Relaxed structures from a DFT study of an adlayer of CH3C on Mo(111)

They can include metastable forms and reference structures, such as a clean host or a free molecule. Learned potentials proposed many of the starting structures, and made any amorphous part.

A slab (C26H39Mo84), relaxed in rev-vdW-DF2 with the first 42 atoms held:
149
Lattice="11.7814 0 0 -5.8907 10.203 0 0 0 27.5" pbc="T T F"
Mo 9.257 0.486 6
Mo 1.683 1.943 6
Mo 5.891 3.401 6
Mo -1.683 4.859 6
Mo 2.525 6.316 6
Mo 6.732 7.774 6
Mo -0.841 9.231 6
Mo 6.732 0.972 6.909
Mo -0.841 2.429 6.909
Mo 3.366 3.887 6.909
Mo 7.574 5.344 6.909
Mo 0 6.802 6.909
Mo 4.208 8.26 6.909
Mo -3.366 9.717 6.909
Mo 0 0 7.818
Mo 4.208 1.458 7.818
Mo 8.415 2.915 7.818
Mo 0.842 4.373 7.818
Mo 5.049 5.83 7.818
Mo -2.525 7.288 7.818
Mo 1.683 8.745 7.818
Mo 9.257 0.486 8.727
Mo 1.683 1.943 8.727
Mo 5.891 3.401 8.727
Mo -1.683 4.859 8.727
Mo 2.525 6.316 8.727
Mo 6.732 7.774 8.727
Mo -0.841 9.231 8.727
Mo 6.732 0.972 9.636
Mo -0.841 2.429 9.636
Mo 3.366 3.887 9.636
Mo 7.574 5.344 9.636
Mo 0 6.802 9.636
Mo 4.208 8.26 9.636
Mo -3.366 9.717 9.636
Mo 0 0 10.545
Mo 4.208 1.458 10.545
Mo 8.415 2.915 10.545
Mo 0.842 4.373 10.545
Mo 5.049 5.83 10.545
Mo -2.525 7.288 10.545
Mo 1.683 8.745 10.545
Mo 5.893 3.395 11.418
Mo 6.729 7.765 11.415
Mo 9.268 0.477 11.453
Mo 1.684 1.948 11.478
Mo -1.668 4.882 11.465
Mo 2.501 6.324 11.468
Mo -0.85 9.214 11.461
Mo 6.739 0.953 12.325
Mo 7.576 5.355 12.307
Mo -0.825 2.429 12.381
Mo 3.371 3.888 12.366
Mo 0.001 6.817 12.428
Mo 4.199 8.242 12.357
Mo -3.374 9.696 12.372
Mo 4.176 1.442 13.249
Mo 8.46 2.941 13.227
Mo 0.837 4.399 13.3
Mo 5.026 5.818 13.269
Mo -2.576 7.32 13.319
Mo 1.677 8.73 13.318
Mo 5.926 10.134 13.257
Mo 9.326 0.458 14.21
Mo 5.888 3.417 14.164
Mo 6.669 7.727 14.218
Mo 1.691 1.906 14.261
Mo -1.676 4.941 14.27
Mo -0.857 9.238 14.31
Mo 2.505 6.364 14.368
Mo 6.782 1.095 14.886
Mo -0.74 2.272 15.015
Mo 3.326 3.868 15.047
Mo 7.554 5.288 14.981
Mo 4.269 8.149 15.152
Mo -3.406 9.736 15.184
Mo -0.327 6.972 15.402
Mo 8.558 3.047 15.793
Mo 0.86 4.551 15.837
Mo 4.258 1.389 15.924
Mo 1.865 8.92 15.925
Mo 5.803 10.125 16.136
C 8.394 0.909 16.219
C 5.065 3.376 16.23
C -1.25 3.915 16.166
Mo 5.185 5.521 16.207
Mo -2.885 7.193 16.16
C -0.09 9.993 16.195
C 1.525 6.66 16.329
C -4.697 8.366 16.253
C 2.124 3.124 16.543
C 7.586 5.136 16.944
C 3.212 0.063 17.021
C 3.943 8.68 17.01
C -1.265 6.975 17.269
C 8.651 1.394 17.616
C 5.381 2.763 17.572
C -0.889 4.029 17.625
C 0.195 9.602 17.611
H 5.045 1.678 17.721
H 6.462 2.7 17.741
C 1.966 6.295 17.725
C 7.137 7.962 17.695
C -0.198 0.665 17.802
H 8.748 2.526 17.753
H 0.118 4.465 17.849
H 3.061 6.366 17.773
H 1.118 8.948 17.809
H 9.63 1.036 17.948
H 6.357 7.218 17.924
H 1.621 1.722 18.02
C 2.126 2.693 17.969
H 1.774 5.248 18.03
C 4.939 5.673 17.995
H -3.648 7.448 17.987
H -0.621 8.99 17.978
H -0.885 3.046 18.113
H -1.555 4.725 18.131
H 6.247 0.253 18.289
H 7.855 1.137 18.333
H 3.122 2.596 18.418
H 4.893 3.288 18.401
C 7.736 4.93 18.428
H -4.675 8.804 18.39
H 1.484 6.926 18.489
C 3.873 8.661 18.502
C -2.678 10.075 18.513
H 1.56 3.381 18.625
H 8.759 4.677 18.736
H 7.099 4.114 18.804
C -1.036 6.88 18.761
H -2.465 9.041 18.818
H 3.23 7.854 18.874
H 3.445 9.588 18.916
H 2.238 0.126 18.95
H 3.947 0.518 19.032
H 7.453 5.819 19.015
H -0.368 6.051 19.045
H 4.864 8.531 18.965
H -0.56 7.768 19.212
C -0.225 0.879 19.273
H -1.98 6.728 19.319
C 4.795 5.615 19.462
H 0.254 1.825 19.579
H 10.531 0.9 19.689
H 0.303 0.067 19.812
H 3.729 5.606 19.755
H 5.256 4.71 19.899
H 5.261 6.486 19.964

A slab (C26H39Mo84), relaxed in rev-vdW-DF2 with the first 42 atoms held:
149
Lattice="11.7814 0 0 -5.8907 10.203 0 0 0 27.5" pbc="T T F"
Mo 9.257 0.486 6
Mo 1.683 1.943 6
Mo 5.891 3.401 6
Mo -1.683 4.859 6
Mo 2.525 6.316 6
Mo 6.732 7.774 6
Mo -0.841 9.231 6
Mo 6.732 0.972 6.909
Mo -0.841 2.429 6.909
Mo 3.366 3.887 6.909
Mo 7.574 5.344 6.909
Mo 0 6.802 6.909
Mo 4.208 8.26 6.909
Mo -3.366 9.717 6.909
Mo 0 0 7.818
Mo 4.208 1.458 7.818
Mo 8.415 2.915 7.818
Mo 0.842 4.373 7.818
Mo 5.049 5.83 7.818
Mo -2.525 7.288 7.818
Mo 1.683 8.745 7.818
Mo 9.257 0.486 8.727
Mo 1.683 1.943 8.727
Mo 5.891 3.401 8.727
Mo -1.683 4.859 8.727
Mo 2.525 6.316 8.727
Mo 6.732 7.774 8.727
Mo -0.841 9.231 8.727
Mo 6.732 0.972 9.636
Mo -0.841 2.429 9.636
Mo 3.366 3.887 9.636
Mo 7.574 5.344 9.636
Mo 0 6.802 9.636
Mo 4.208 8.26 9.636
Mo -3.366 9.717 9.636
Mo 0 0 10.545
Mo 4.208 1.458 10.545
Mo 8.415 2.915 10.545
Mo 0.842 4.373 10.545
Mo 5.049 5.83 10.545
Mo -2.525 7.288 10.545
Mo 1.683 8.745 10.545
Mo 5.893 3.395 11.418
Mo 6.729 7.765 11.415
Mo 9.268 0.477 11.453
Mo 1.684 1.948 11.479
Mo -1.668 4.882 11.465
Mo 2.501 6.324 11.468
Mo -0.85 9.214 11.461
Mo 6.739 0.952 12.325
Mo 7.576 5.355 12.307
Mo -0.825 2.429 12.381
Mo 3.371 3.888 12.366
Mo 0.001 6.817 12.428
Mo 4.199 8.242 12.357
Mo -3.374 9.696 12.372
Mo 4.176 1.442 13.249
Mo 8.46 2.94 13.227
Mo 0.837 4.398 13.301
Mo 5.026 5.817 13.269
Mo -2.576 7.32 13.319
Mo 1.677 8.73 13.318
Mo 5.926 10.133 13.257
Mo 9.325 0.458 14.21
Mo 5.887 3.417 14.164
Mo 6.668 7.726 14.218
Mo 1.69 1.906 14.26
Mo -1.676 4.94 14.27
Mo -0.857 9.237 14.31
Mo 2.505 6.363 14.368
Mo 6.781 1.094 14.886
Mo -0.74 2.271 15.014
Mo 3.326 3.868 15.048
Mo 7.553 5.288 14.98
Mo 4.268 8.149 15.152
Mo -3.406 9.736 15.183
Mo -0.327 6.971 15.401
Mo 8.558 3.047 15.793
Mo 0.86 4.55 15.838
Mo 4.258 1.39 15.924
Mo 1.864 8.92 15.925
Mo 5.803 10.125 16.137
C 8.393 0.909 16.22
C 5.066 3.376 16.23
C -1.251 3.913 16.166
Mo 5.185 5.521 16.207
Mo -2.885 7.192 16.16
C -0.091 9.993 16.195
C 1.525 6.66 16.33
C -4.697 8.366 16.253
C 2.127 3.126 16.547
C 7.587 5.137 16.944
C 3.212 0.063 17.021
C 3.945 8.679 17.01
C -1.265 6.972 17.268
C 8.651 1.393 17.616
C 5.382 2.763 17.572
C -0.888 4.024 17.625
C 0.194 9.601 17.611
H 5.047 1.678 17.721
H 6.463 2.701 17.741
C 1.966 6.296 17.726
C 7.137 7.961 17.694
C -0.197 0.664 17.804
H 8.749 2.525 17.753
H 0.119 4.461 17.849
H 3.061 6.364 17.774
H 1.117 8.947 17.809
H 9.63 1.035 17.948
H 6.357 7.217 17.922
H 1.621 1.724 18.02
C 2.128 2.693 17.971
H 1.769 5.25 18.032
C 4.939 5.673 17.995
H -3.647 7.447 17.987
H -0.622 8.989 17.978
H -0.88 3.038 18.11
H -1.553 4.715 18.137
H 6.246 0.251 18.29
H 7.855 1.137 18.333
H 3.123 2.593 18.422
H 4.894 3.288 18.401
C 7.735 4.931 18.428
H -4.675 8.803 18.389
H 1.485 6.928 18.489
C 3.874 8.659 18.501
C -2.679 10.075 18.513
H 1.563 3.382 18.628
H 8.759 4.68 18.737
H 7.1 4.114 18.803
C -1.035 6.876 18.76
H -2.464 9.041 18.818
H 2.237 0.125 18.95
H 3.231 7.852 18.873
H 3.447 9.586 18.915
H 3.945 0.518 19.031
H 7.451 5.82 19.014
H -0.364 6.05 19.042
H 4.864 8.528 18.965
H -0.561 7.765 19.211
C -0.224 0.876 19.275
H -1.978 6.721 19.318
C 4.798 5.615 19.463
H 0.262 1.817 19.584
H 10.532 0.904 19.69
H 0.296 0.058 19.813
H 3.732 5.605 19.758
H 5.26 4.71 19.899
H 5.264 6.486 19.964

A slab (C26H39Mo84), relaxed in rev-vdW-DF2 with the first 42 atoms held:
149
Lattice="11.7814 0 0 -5.8907 10.203 0 0 0 27.5" pbc="T T F"
Mo 9.257 0.486 6
Mo 1.683 1.943 6
Mo 5.891 3.401 6
Mo -1.683 4.859 6
Mo 2.525 6.316 6
Mo 6.732 7.774 6
Mo -0.841 9.231 6
Mo 6.732 0.972 6.909
Mo -0.841 2.429 6.909
Mo 3.366 3.887 6.909
Mo 7.574 5.344 6.909
Mo 0 6.802 6.909
Mo 4.208 8.26 6.909
Mo -3.366 9.717 6.909
Mo 0 0 7.818
Mo 4.208 1.458 7.818
Mo 8.415 2.915 7.818
Mo 0.842 4.373 7.818
Mo 5.049 5.83 7.818
Mo -2.525 7.288 7.818
Mo 1.683 8.745 7.818
Mo 9.257 0.486 8.727
Mo 1.683 1.943 8.727
Mo 5.891 3.401 8.727
Mo -1.683 4.859 8.727
Mo 2.525 6.316 8.727
Mo 6.732 7.774 8.727
Mo -0.841 9.231 8.727
Mo 6.732 0.972 9.636
Mo -0.841 2.429 9.636
Mo 3.366 3.887 9.636
Mo 7.574 5.344 9.636
Mo 0 6.802 9.636
Mo 4.208 8.26 9.636
Mo -3.366 9.717 9.636
Mo 0 0 10.545
Mo 4.208 1.458 10.545
Mo 8.415 2.915 10.545
Mo 0.842 4.373 10.545
Mo 5.049 5.83 10.545
Mo -2.525 7.288 10.545
Mo 1.683 8.745 10.545
Mo -1.69 4.864 11.408
Mo 9.241 0.457 11.47
Mo 1.694 1.932 11.457
Mo 5.9 3.395 11.461
Mo 2.529 6.326 11.464
Mo 6.716 7.788 11.462
Mo -0.849 9.239 11.453
Mo -0.829 2.376 12.312
Mo 6.715 0.938 12.361
Mo 3.394 3.882 12.354
Mo 7.56 5.361 12.354
Mo -0.008 6.818 12.378
Mo 4.207 8.25 12.391
Mo -3.376 9.743 12.385
Mo 8.387 2.865 13.25
Mo 0.874 4.373 13.223
Mo 4.236 1.469 13.33
Mo 5.061 5.843 13.306
Mo -2.585 7.393 13.264
Mo 1.646 8.729 13.334
Mo 5.883 10.188 13.338
Mo -1.681 4.752 14.048
Mo 9.217 0.368 14.292
Mo 1.768 1.939 14.277
Mo 5.953 3.374 14.263
Mo 2.53 6.348 14.283
Mo 6.704 7.837 14.337
Mo -0.922 9.253 14.331
Mo -0.851 2.486 14.915
Mo 7.795 5.438 14.995
Mo -0.33 6.68 15.021
Mo 3.391 3.864 15.086
Mo 6.665 0.945 15.203
Mo -3.352 9.875 15.187
Mo 4.157 8.217 15.266
Mo 0.898 4.351 15.729
Mo 8.411 2.773 15.774
Mo 5.23 5.529 15.845
Mo 0.014 0.261 15.941
Mo 1.596 8.487 16
C -1.958 5.539 16.085
C 9.835 1.222 16.23
C 6.81 4.088 16.247
C 1.397 6.36 16.204
C 0.727 2.301 16.331
C 6.811 6.942 16.266
C -0.629 8.364 16.26
Mo 4.323 1.547 16.387
Mo -2.773 7.476 16.404
C 3.985 3.778 16.979
C -4.141 9.701 17.016
C 6.405 1.079 17.133
C 3.304 8.344 17.109
H -1.306 3.704 17.189
C -1.575 4.772 17.356
C 10.056 0.803 17.641
C 1.756 5.875 17.576
H 5.125 6.349 17.645
C 6.123 6.926 17.602
C 7.136 3.856 17.699
H 1.729 4.765 17.701
C -0.201 8.516 17.685
H 10.95 0.099 17.819
C 1.004 2.41 17.829
H 2.798 6.113 17.766
H 0.912 8.797 17.836
H 8.027 3.188 17.897
H -0.72 5.249 17.87
H 5.775 7.928 17.861
H 9.229 0.179 17.981
H 2.067 2.198 18.01
H -2.378 4.775 18.104
C 4.119 1.232 18.156
H 6.323 3.377 18.242
H 7.413 4.804 18.186
C -2.716 7.228 18.187
H -0.73 9.35 18.164
H 10.22 1.65 18.33
H 0.754 3.394 18.265
H -0.323 7.592 18.263
H 0.416 1.712 18.439
H 1.12 6.28 18.383
H 6.715 6.494 18.421
C 3.967 4.069 18.46
C -4.175 9.615 18.511
C 6.904 1.046 18.553
H 7.979 1.236 18.619
C 3.482 8.236 18.609
H 3.993 5.14 18.718
H 3.065 3.653 18.945
H 3.707 7.206 18.939
H -4.809 8.792 18.869
H -3.18 9.432 18.927
H 6.731 0.076 19.044
H 1.305 0.32 18.98
H 4.816 3.628 18.998
H 4.322 8.836 19.002
H 6.431 1.789 19.208
H 2.585 8.541 19.18
C 4.054 1.133 19.625
C -2.669 6.99 19.64
H -2.562 5.916 19.89
H 4.391 0.148 20
H 3.018 1.276 19.977
H 4.67 1.9 20.127
H -3.585 7.351 20.146
H -1.815 7.515 20.113

A slab (C28H42Mo84), relaxed in rev-vdW-DF2 with the first 42 atoms held:
154
Lattice="11.7814 0 0 -5.8907 10.203 0 0 0 27.5" pbc="T T F"
Mo 9.257 0.486 6
Mo 1.683 1.943 6
Mo 5.891 3.401 6
Mo -1.683 4.859 6
Mo 2.525 6.316 6
Mo 6.732 7.774 6
Mo -0.841 9.231 6
Mo 6.732 0.972 6.909
Mo -0.841 2.429 6.909
Mo 3.366 3.887 6.909
Mo 7.574 5.344 6.909
Mo 0 6.802 6.909
Mo 4.208 8.26 6.909
Mo -3.366 9.717 6.909
Mo 0 0 7.818
Mo 4.208 1.458 7.818
Mo 8.415 2.915 7.818
Mo 0.842 4.373 7.818
Mo 5.049 5.83 7.818
Mo -2.525 7.288 7.818
Mo 1.683 8.745 7.818
Mo 9.257 0.486 8.727
Mo 1.683 1.943 8.727
Mo 5.891 3.401 8.727
Mo -1.683 4.859 8.727
Mo 2.525 6.316 8.727
Mo 6.732 7.774 8.727
Mo -0.841 9.231 8.727
Mo 6.732 0.972 9.636
Mo -0.841 2.429 9.636
Mo 3.366 3.887 9.636
Mo 7.574 5.344 9.636
Mo 0 6.802 9.636
Mo 4.208 8.26 9.636
Mo -3.366 9.717 9.636
Mo 0 0 10.545
Mo 4.208 1.458 10.545
Mo 8.415 2.915 10.545
Mo 0.842 4.373 10.545
Mo 5.049 5.83 10.545
Mo -2.525 7.288 10.545
Mo 1.683 8.745 10.545
Mo 2.515 6.303 11.413
Mo 6.724 7.779 11.431
Mo -0.854 9.235 11.442
Mo 9.261 0.502 11.457
Mo 1.686 1.96 11.452
Mo 5.893 3.385 11.469
Mo -1.685 4.84 11.476
Mo 4.211 8.263 12.326
Mo -3.375 9.719 12.335
Mo 6.748 0.949 12.4
Mo -0.831 2.426 12.406
Mo 3.361 3.884 12.355
Mo 7.55 5.33 12.38
Mo 0.008 6.791 12.353
Mo 4.973 5.822 13.236
Mo -2.534 7.268 13.233
Mo 1.716 8.689 13.234
Mo 11.763 0.021 13.271
Mo 4.209 1.459 13.288
Mo 8.437 2.895 13.332
Mo 0.847 4.409 13.305
Mo 2.552 6.341 14.195
Mo 6.658 7.753 14.219
Mo -0.815 9.208 14.242
Mo 9.353 0.468 14.329
Mo 1.66 1.992 14.287
Mo 5.86 3.367 14.296
Mo -1.705 4.867 14.279
Mo 6.819 0.789 15.036
Mo 7.323 5.356 14.998
Mo -3.409 9.715 14.963
Mo 3.402 3.919 15.146
Mo -0.06 6.848 15.117
Mo 4.254 8.218 15.085
Mo -0.682 2.604 15.307
Mo 8.394 2.876 15.803
Mo 4.263 1.461 15.875
Mo -2.568 7.253 15.877
Mo 0.943 4.576 16.016
Mo 1.847 8.675 16.083
C 1.991 1.128 16.183
C -2.859 5.005 16.206
Mo 5.019 5.787 16.208
C 1.726 6.541 16.186
C -4.462 8.34 16.171
C -1.745 9.448 16.169
C 9.848 1.264 16.304
C 6.272 2.34 16.298
Mo 5.906 10.144 16.277
C -0.949 6.897 16.986
C 4.214 8.138 17.03
C 3.677 4.195 17.072
C -0.086 3.371 17.168
C 2.388 1.521 17.555
C -2.658 4.603 17.639
C 1.888 6.184 17.621
C -4.158 7.914 17.576
C -1.325 9.762 17.55
H 4.895 0.625 17.735
C 9.331 1.144 17.713
H 3.416 1.991 17.657
H -3.418 7.045 17.683
H -0.381 9.224 17.717
C 6.351 2.643 17.784
C 5.814 5.603 17.837
C 1.471 9.315 17.757
H 8.306 1.517 17.868
H 1.745 2.331 17.896
H 9.072 3.513 17.855
H -1.648 4.858 17.947
H 1.423 5.177 17.902
H 2.945 6.084 17.854
H 9.239 0.088 17.96
H 6.726 7.464 18.011
H 7.237 3.201 18.12
H 5.519 3.278 18.07
C -5.768 10.186 18.071
H -3.773 8.722 18.21
H 2.386 0.694 18.27
H 8.382 5.077 18.298
H 1.41 6.883 18.306
H -2.078 9.55 18.325
H 9.993 1.64 18.427
H 6.33 1.712 18.378
C -0.856 6.894 18.487
C 4.202 8.082 18.529
C 3.475 4.022 18.571
C -0.163 3.187 18.657
H 2.446 3.744 18.832
H 0.121 2.169 18.949
H -0.415 5.974 18.903
H 3.52 7.321 18.937
H -0.228 7.716 18.856
H 5.193 7.847 18.931
H 4.098 3.225 19.01
H -1.84 7.017 18.976
H 3.899 9.032 18.986
H -1.163 3.346 19.094
H 3.704 4.927 19.146
H 0.509 3.875 19.208
C 1.382 9.554 19.22
C 6.158 5.5 19.274
H 7.067 6.073 19.532
H 0.364 9.839 19.546
C -5.611 10.139 19.539
H 7.951 0.15 19.573
H 6.339 4.46 19.599
H 1.649 8.64 19.788
H 1.085 0.605 19.896
H 5.348 5.901 19.912
H 6.419 9.124 19.901
H 11.136 0.244 20.061

A slab (C28H42Mo84), relaxed in rev-vdW-DF2 with the first 42 atoms held:
154
Lattice="11.7814 0 0 -5.8907 10.203 0 0 0 27.5" pbc="T T F"
Mo 9.257 0.486 6
Mo 1.683 1.943 6
Mo 5.891 3.401 6
Mo -1.683 4.859 6
Mo 2.525 6.316 6
Mo 6.732 7.774 6
Mo -0.841 9.231 6
Mo 6.732 0.972 6.909
Mo -0.841 2.429 6.909
Mo 3.366 3.887 6.909
Mo 7.574 5.344 6.909
Mo 0 6.802 6.909
Mo 4.208 8.26 6.909
Mo -3.366 9.717 6.909
Mo 0 0 7.818
Mo 4.208 1.458 7.818
Mo 8.415 2.915 7.818
Mo 0.842 4.373 7.818
Mo 5.049 5.83 7.818
Mo -2.525 7.288 7.818
Mo 1.683 8.745 7.818
Mo 9.257 0.486 8.727
Mo 1.683 1.943 8.727
Mo 5.891 3.401 8.727
Mo -1.683 4.859 8.727
Mo 2.525 6.316 8.727
Mo 6.732 7.774 8.727
Mo -0.841 9.231 8.727
Mo 6.732 0.972 9.636
Mo -0.841 2.429 9.636
Mo 3.366 3.887 9.636
Mo 7.574 5.344 9.636
Mo 0 6.802 9.636
Mo 4.208 8.26 9.636
Mo -3.366 9.717 9.636
Mo 0 0 10.545
Mo 4.208 1.458 10.545
Mo 8.415 2.915 10.545
Mo 0.842 4.373 10.545
Mo 5.049 5.83 10.545
Mo -2.525 7.288 10.545
Mo 1.683 8.745 10.545
Mo 2.523 6.32 11.427
Mo 6.719 7.78 11.426
Mo 9.239 0.495 11.451
Mo 1.689 1.974 11.462
Mo 5.893 3.37 11.456
Mo -1.679 4.833 11.472
Mo -0.842 9.236 11.456
Mo 7.564 5.322 12.337
Mo 4.201 8.276 12.323
Mo -3.371 9.724 12.321
Mo 6.727 0.949 12.417
Mo -0.834 2.44 12.402
Mo 3.373 3.886 12.351
Mo 0.015 6.784 12.352
Mo -2.536 7.249 13.21
Mo 11.736 0.05 13.251
Mo 4.213 1.449 13.316
Mo 8.411 2.866 13.318
Mo 0.877 4.416 13.324
Mo 5.037 5.826 13.258
Mo 1.694 8.732 13.308
Mo 2.602 6.341 14.163
Mo 6.666 7.797 14.207
Mo 9.301 0.501 14.302
Mo 1.671 1.983 14.281
Mo 5.86 3.331 14.338
Mo -1.72 4.832 14.296
Mo -0.866 9.18 14.276
Mo 7.426 5.302 14.909
Mo -3.487 9.671 14.877
Mo 3.488 3.952 15.134
Mo -0.051 6.792 15.063
Mo 4.269 8.311 15.064
Mo 6.741 0.72 15.313
Mo -0.65 2.662 15.285
Mo 4.167 1.393 15.883
Mo 8.294 2.833 15.853
Mo -2.597 7.147 15.862
Mo 1.104 4.527 16.048
Mo 1.879 8.608 16.045
C 1.757 6.526 16.075
Mo 11.679 0.103 16.245
C 1.962 1.01 16.194
C 9.849 1.338 16.235
C 7.055 6.997 16.224
C -1.929 9.267 16.153
C 8.905 4.865 16.281
Mo 5.103 6.042 16.304
C 6.142 2.435 16.384
C -0.934 6.822 16.942
C 3.262 4.237 17.041
C 4.275 8.328 17.039
C -0.112 3.442 17.129
C 1.146 10.005 17.2
C 2.328 1.514 17.538
C 1.969 6.652 17.54
C 9.298 1.307 17.617
H 3.308 2.084 17.598
C -4.247 7.497 17.566
H -3.153 7.816 17.623
C -1.593 9.604 17.559
H 8.301 1.807 17.741
H 9.034 0.276 17.843
H 4.623 0.454 17.758
H 1.612 2.288 17.812
C 5.988 2.839 17.841
C 8.715 4.642 17.774
H 3.008 6.436 17.788
H -4.759 8.445 17.804
H 5.709 3.897 17.883
H 1.722 7.694 17.924
H -0.724 9.028 17.862
C 0.114 0.09 18.035
H 8.762 3.59 18.103
H 7.71 4.986 18.056
C 5.283 5.87 18.092
H 1.295 6.018 18.142
H 2.39 0.743 18.307
H -2.425 9.428 18.262
H 9.978 1.728 18.358
H 5.217 2.267 18.384
H 6.901 2.712 18.447
H -2.328 5.152 18.396
C -0.829 6.8 18.44
H 7.45 6.767 18.374
C 3.119 4.117 18.542
C 4.148 8.399 18.544
C -0.277 3.393 18.618
C 0.987 10.153 18.702
H 2.229 3.556 18.846
H -0.544 5.807 18.817
H -0.07 7.486 18.845
H -1.776 7.064 18.946
H 3.784 9.373 18.901
H 5.983 0.492 19.043
H 0.032 2.409 18.999
H -1.3 3.542 18.988
H 3.978 3.609 19.007
H 3.031 5.083 19.05
H 3.475 7.648 18.978
H 5.116 8.233 19.021
H 0.355 4.132 19.146
H 7.722 0.486 19.165
H 0.967 9.169 19.211
C 0.334 0.084 19.5
C 5.488 5.791 19.552
H 1.028 0.881 19.818
H 5.893 4.805 19.85
H 6.202 6.554 19.91
H -5.118 9.333 19.857
H 11.177 0.239 20.064
H 4.555 5.946 20.124

A slab (C28H42Mo84), relaxed in rev-vdW-DF2 with the first 42 atoms held:
154
Lattice="11.7814 0 0 -5.8907 10.203 0 0 0 27.5" pbc="T T F"
Mo 9.257 0.486 6
Mo 1.683 1.943 6
Mo 5.891 3.401 6
Mo -1.683 4.859 6
Mo 2.525 6.316 6
Mo 6.732 7.774 6
Mo -0.841 9.231 6
Mo 6.732 0.972 6.909
Mo -0.841 2.429 6.909
Mo 3.366 3.887 6.909
Mo 7.574 5.344 6.909
Mo 0 6.802 6.909
Mo 4.208 8.26 6.909
Mo -3.366 9.717 6.909
Mo 0 0 7.818
Mo 4.208 1.458 7.818
Mo 8.415 2.915 7.818
Mo 0.842 4.373 7.818
Mo 5.049 5.83 7.818
Mo -2.525 7.288 7.818
Mo 1.683 8.745 7.818
Mo 9.257 0.486 8.727
Mo 1.683 1.943 8.727
Mo 5.891 3.401 8.727
Mo -1.683 4.859 8.727
Mo 2.525 6.316 8.727
Mo 6.732 7.774 8.727
Mo -0.841 9.231 8.727
Mo 6.732 0.972 9.636
Mo -0.841 2.429 9.636
Mo 3.366 3.887 9.636
Mo 7.574 5.344 9.636
Mo 0 6.802 9.636
Mo 4.208 8.26 9.636
Mo -3.366 9.717 9.636
Mo 0 0 10.545
Mo 4.208 1.458 10.545
Mo 8.415 2.915 10.545
Mo 0.842 4.373 10.545
Mo 5.049 5.83 10.545
Mo -2.525 7.288 10.545
Mo 1.683 8.745 10.545
Mo 2.511 6.311 11.435
Mo 6.729 7.777 11.429
Mo -0.847 9.234 11.436
Mo 9.269 0.495 11.45
Mo 1.681 1.962 11.455
Mo 5.891 3.394 11.465
Mo -1.683 4.843 11.479
Mo 4.213 8.254 12.32
Mo -3.374 9.714 12.333
Mo 6.749 0.96 12.356
Mo -0.833 2.423 12.389
Mo 3.351 3.893 12.365
Mo 7.553 5.331 12.383
Mo 0.01 6.787 12.365
Mo -2.528 7.258 13.243
Mo 0 0.018 13.277
Mo 4.19 1.478 13.265
Mo 8.424 2.898 13.319
Mo 0.826 4.401 13.333
Mo 4.984 5.83 13.252
Mo 1.724 8.708 13.264
Mo 6.688 7.739 14.214
Mo -0.793 9.201 14.23
Mo 9.36 0.463 14.268
Mo 1.643 1.982 14.296
Mo 5.85 3.412 14.274
Mo -1.697 4.842 14.284
Mo 2.548 6.355 14.252
Mo -3.328 9.677 14.948
Mo 6.767 0.859 14.963
Mo 7.392 5.351 15.033
Mo 4.299 8.222 15.073
Mo 3.367 3.951 15.181
Mo -0.054 6.876 15.157
Mo -0.757 2.527 15.29
Mo 4.253 1.475 15.841
Mo 8.325 2.881 15.821
Mo -2.549 7.215 15.909
Mo 0.856 4.528 15.992
C 8.52 0.717 16.211
C 2.054 1.112 16.168
C 6.144 2.382 16.247
Mo 5.046 5.789 16.208
C 1.707 6.506 16.218
C -4.412 8.334 16.2
Mo 1.941 8.786 16.213
C -1.649 9.454 16.175
Mo -5.703 10.059 16.222
C 8.867 4.96 16.387
C -0.931 6.969 17.034
C 4.243 8.177 17.016
C -0.175 3.2 17.12
C 3.766 4.242 17.096
H 9.498 2.254 17.443
C 9.027 1.222 17.526
C 2.435 1.556 17.527
H 3.46 2.036 17.62
C 1.855 6.077 17.63
C -4.088 7.959 17.618
C -1.223 9.822 17.553
H 4.919 0.708 17.702
C 6.418 2.708 17.696
H -3.322 7.127 17.75
H 9.935 0.658 17.815
H 1.79 2.39 17.8
C 5.881 5.628 17.82
H -0.245 9.36 17.751
H 7.359 3.236 17.927
C -2.579 4.798 17.855
H 1.446 5.026 17.864
H 2.907 6.018 17.9
C 0.115 0.056 18.013
H -1.501 4.858 17.965
C 1.669 9.039 17.987
H 5.657 3.392 18.051
H 6.808 7.511 18.072
H -3.717 8.798 18.219
H 2.427 0.767 18.286
H 8.289 1.236 18.333
H 6.42 1.79 18.311
H 8.904 3.848 18.323
H 1.326 6.715 18.333
H -1.966 9.594 18.334
H -3.031 5.571 18.488
C -0.819 7.056 18.526
C 4.287 8.089 18.51
C -0.269 3.073 18.62
C 3.565 4.015 18.589
H 2.531 3.739 18.842
H -0.085 7.807 18.833
H 3.612 7.317 18.912
H 5.29 7.85 18.88
H 0.55 2.472 19.033
H -1.192 2.591 18.986
H 4.187 3.2 18.997
H -0.499 6.113 18.998
H -1.772 7.332 19.015
H 3.994 9.036 18.974
H -0.197 4.05 19.136
H 3.799 4.901 19.192
C 6.248 5.51 19.25
C 1.593 9.316 19.439
C 0.243 0.056 19.487
H 7.123 6.128 19.516
H 6.496 4.477 19.551
H 0.631 9.787 19.719
H 1.061 0.716 19.829
H 2.396 9.989 19.792
H 5.421 5.848 19.902
H 6.356 9.253 19.886
H 11.107 0.412 19.993
H 1.685 8.387 20.035
